Relaxed surfaces of TaTiMo4 (P4/mmm)

Miller indices refer to the conventional cell with roughly a = 3.2 Å, c = 9.5 Å. A slab's termination, or an adsorbate's site, needn't be the most stable one. Unless it was free, the lattice is the bulk crystal's, which may come from another functional.

A (001) slab (8 Mo, 2 Ta and 2 Ti atoms), relaxed in r2SCAN with the first 6 atoms held:
12
Lattice="3.1589 0 0 0 3.1589 0 0 0 32.4967" pbc="T T F"
Ta 0 0 12.261
Mo 1.579 1.579 13.931
Mo 0 0 15.425
Ti 1.579 1.579 17.071
Mo 0 0 18.717
Mo 1.579 1.579 20.212
Ti 1.579 1.579 7.564
Mo 0 0 9.043
Mo 1.579 1.579 10.589
Ta 0 0 21.891
Mo 1.579 1.579 23.573
Mo 0 0 24.946

A (110) slab (20 Mo, 5 Ta and 5 Ti atoms), relaxed in r2SCAN:
30
Lattice="4.4674 0 0 0 9.6213 0 0 0 23.8348" pbc="T T F"
Ta 0 0 7.487
Mo 2.234 1.677 7.511
Mo 0 3.138 7.526
Mo 0 6.483 7.526
Mo 2.234 7.944 7.511
Ti 2.234 4.811 7.552
Ta 2.234 0 9.66
Mo 0 1.659 9.67
Mo 2.234 3.168 9.679
Ti 0 4.811 9.698
Mo 2.234 6.453 9.679
Mo 0 7.962 9.67
Ta 0 0 11.917
Mo 2.234 1.665 11.917
Mo 0 3.166 11.917
Ti 2.234 4.811 11.917
Mo 0 6.455 11.917
Mo 2.234 7.956 11.917
Ti 0 4.811 14.137
Ta 2.234 0 14.175
Mo 0 1.659 14.164
Mo 2.234 3.168 14.156
Mo 2.234 6.453 14.156
Mo 0 7.962 14.164
Ta 0 0 16.348
Mo 2.234 1.677 16.324
Mo 0 3.138 16.309
Ti 2.234 4.811 16.283
Mo 0 6.483 16.309
Mo 2.234 7.944 16.324

A (103) slab (20 Mo, 5 Ta and 5 Ti atoms), relaxed in r2SCAN:
30
Lattice="3.1589 0 0 0 13.5048 0 0 0 23.9952" pbc="T T F"
Mo 1.579 4.579 7.543
Ta 0 6.897 7.521
Ti 1.579 0.058 7.579
Mo 0 2.436 7.588
Mo 1.579 9.257 7.611
Mo 0 11.308 7.564
Mo 1.579 2.347 9.7
Ta 0 4.652 9.738
Mo 0 9.142 9.727
Mo 0 0.156 9.773
Mo 1.579 6.958 9.752
Ti 1.579 11.394 9.804
Mo 0 6.903 11.945
Mo 1.579 0.125 11.971
Ta 0 2.421 11.998
Mo 1.579 4.717 12.024
Ti 1.579 9.173 11.998
Mo 0 11.444 12.051
Mo 0 4.686 14.222
Ti 1.579 6.952 14.191
Mo 1.579 11.389 14.243
Ta 0 0.19 14.257
Mo 1.579 2.495 14.295
Mo 0 9.205 14.268
Mo 0 2.407 16.407
Ti 1.579 4.784 16.416
Mo 0 7.039 16.431
Mo 1.579 9.09 16.384
Mo 1.579 0.263 16.452
Ta 0 11.45 16.475

A (102) slab (40 Mo, 10 Ta and 10 Ti atoms), relaxed in r2SCAN:
60
Lattice="3.1589 0 0 0 23.0204 0 0 0 28.1026" pbc="T T F"
Ti 1.579 2.995 7.69
Mo 0 0.903 8.026
Mo 0 12.295 8.053
Mo 1.579 10.41 8.403
Mo 1.579 21.902 8.462
Ta 0 8.081 8.762
Ta 0 19.614 8.804
Mo 1.579 5.895 9.185
Mo 1.579 17.343 9.234
Mo 0 15.271 9.643
Mo 0 3.674 9.667
Ti 1.579 12.956 10.107
Ti 1.579 1.432 10.195
Mo 0 10.709 10.539
Mo 0 22.22 10.561
Mo 1.579 8.583 10.973
Mo 1.579 20.09 10.998
Ta 0 6.332 11.367
Ta 0 17.828 11.404
Mo 1.579 4.072 11.827
Mo 1.579 15.582 11.789
Mo 0 13.462 12.305
Mo 0 1.937 12.351
Ti 1.579 11.205 12.752
Ti 1.579 22.707 12.777
Mo 0 8.961 13.139
Mo 0 20.459 13.161
Mo 1.579 6.832 13.621
Mo 1.579 18.336 13.655
Ta 0 4.575 14.051
Ta 0 16.085 14.051
Mo 1.579 13.833 14.448
Mo 1.579 2.318 14.481
Mo 0 11.711 14.942
Mo 0 0.188 14.964
Ti 1.579 9.463 15.325
Ti 1.579 20.965 15.35
Mo 0 7.212 15.752
Mo 0 18.707 15.797
Mo 1.579 5.077 16.276
Mo 1.579 16.587 16.313
Ta 0 2.817 16.736
Ta 0 14.341 16.699
Mo 1.579 0.566 17.13
Mo 1.579 12.08 17.104
Mo 0 9.949 17.541
Mo 0 21.461 17.564
Ti 1.579 7.717 17.908
Ti 1.579 19.214 17.995
Mo 0 5.476 18.435
Mo 0 16.898 18.46
Mo 1.579 3.254 18.918
Mo 1.579 14.826 18.868
Ta 0 1.068 19.341
Ta 0 12.555 19.299
Mo 1.579 10.267 19.641
Mo 1.579 21.76 19.7
Mo 0 19.874 20.049
Mo 0 8.246 20.077
Ti 1.579 6.154 20.412

A (111) slab (40 Mo, 10 Ta and 10 Ti atoms), relaxed in r2SCAN:
60
Lattice="4.4674 0 0 0 19.7543 0 0 0 25.7792" pbc="T T F"
Ti 0 4.199 7.705
Mo 2.234 5.898 7.97
Mo 0 15.827 8.021
Mo 0 7.255 8.238
Mo 2.234 17.184 8.272
Ta 2.234 8.901 8.578
Ta 0 18.794 8.585
Mo 2.234 0.662 8.947
Mo 0 10.504 8.961
Mo 0 2.045 9.328
Mo 2.234 11.907 9.269
Ti 2.234 3.663 9.6
Ti 0 13.542 9.662
Mo 2.234 15.149 9.931
Mo 0 5.251 10.002
Mo 2.234 6.759 10.341
Mo 0 16.639 10.334
Ta 0 8.371 10.699
Ta 2.234 18.258 10.704
Mo 0 0.112 11.092
Mo 2.234 9.989 11.07
Mo 2.234 1.572 11.44
Mo 0 11.462 11.4
Ti 0 3.171 11.842
Ti 2.234 13.062 11.76
Mo 0 14.644 12.147
Mo 2.234 4.762 12.191
Mo 0 6.227 12.524
Mo 2.234 16.11 12.5
Ta 2.234 7.857 12.89
Ta 0 17.734 12.89
Mo 0 9.486 13.256
Mo 2.234 19.358 13.279
Mo 0 1.07 13.632
Mo 2.234 10.951 13.588
Ti 0 12.543 13.937
Ti 2.234 2.652 14.019
Mo 2.234 14.141 14.34
Mo 0 4.251 14.38
Mo 2.234 5.724 14.709
Mo 0 15.601 14.687
Ta 0 7.342 15.08
Ta 2.234 17.21 15.075
Mo 2.234 8.955 15.438
Mo 0 18.828 15.445
Mo 2.234 0.564 15.848
Mo 0 10.462 15.777
Ti 0 2.171 16.117
Ti 2.234 12.05 16.179
Mo 2.234 3.806 16.51
Mo 0 13.668 16.452
Mo 0 5.209 16.818
Mo 2.234 15.051 16.832
Ta 2.234 6.813 17.202
Ta 0 16.673 17.194
Mo 0 8.458 17.541
Mo 2.234 18.284 17.507
Mo 2.234 9.815 17.809
Mo 0 19.64 17.758
Ti 0 11.514 18.074

A (001) slab (32 Mo, 8 Ta and 8 Ti atoms), relaxed in r2SCAN:
48
Lattice="3.1589 0 0 0 12.6357 0 0 0 34.1426" pbc="T T F"
Ti 1.579 7.877 7.64
Ti 1.579 11.077 7.64
Mo 0 6.329 9.097
Mo 0 9.477 9.123
Mo 0 12.625 9.097
Mo 0 3.159 9.193
Mo 1.579 1.589 10.558
Mo 1.579 4.729 10.558
Mo 1.579 7.898 10.634
Mo 1.579 11.056 10.634
Ta 0 3.159 12.248
Ta 0 0.006 12.259
Ta 0 6.311 12.259
Ta 0 9.477 12.294
Mo 1.579 1.579 13.921
Mo 1.579 4.739 13.921
Mo 1.579 7.896 13.944
Mo 1.579 11.057 13.944
Mo 0 0.005 15.427
Mo 0 3.159 15.416
Mo 0 6.312 15.427
Mo 0 9.477 15.442
Ti 1.579 1.581 17.061
Ti 1.579 4.737 17.061
Ti 1.579 7.899 17.082
Ti 1.579 11.055 17.082
Mo 0 3.159 18.7
Mo 0 6.323 18.715
Mo 0 9.477 18.727
Mo 0 12.63 18.715
Mo 1.579 1.578 20.199
Mo 1.579 4.74 20.199
Mo 1.579 7.897 20.222
Mo 1.579 11.057 20.222
Ta 0 3.159 21.848
Ta 0 6.324 21.883
Ta 0 9.477 21.894
Ta 0 12.629 21.883
Mo 1.579 1.58 23.509
Mo 1.579 4.738 23.509
Mo 1.579 7.906 23.585
Mo 1.579 11.047 23.585
Mo 0 9.477 24.95
Mo 0 0.011 25.046
Mo 0 3.159 25.02
Mo 0 6.307 25.046
Ti 1.579 1.559 26.503
Ti 1.579 4.759 26.503
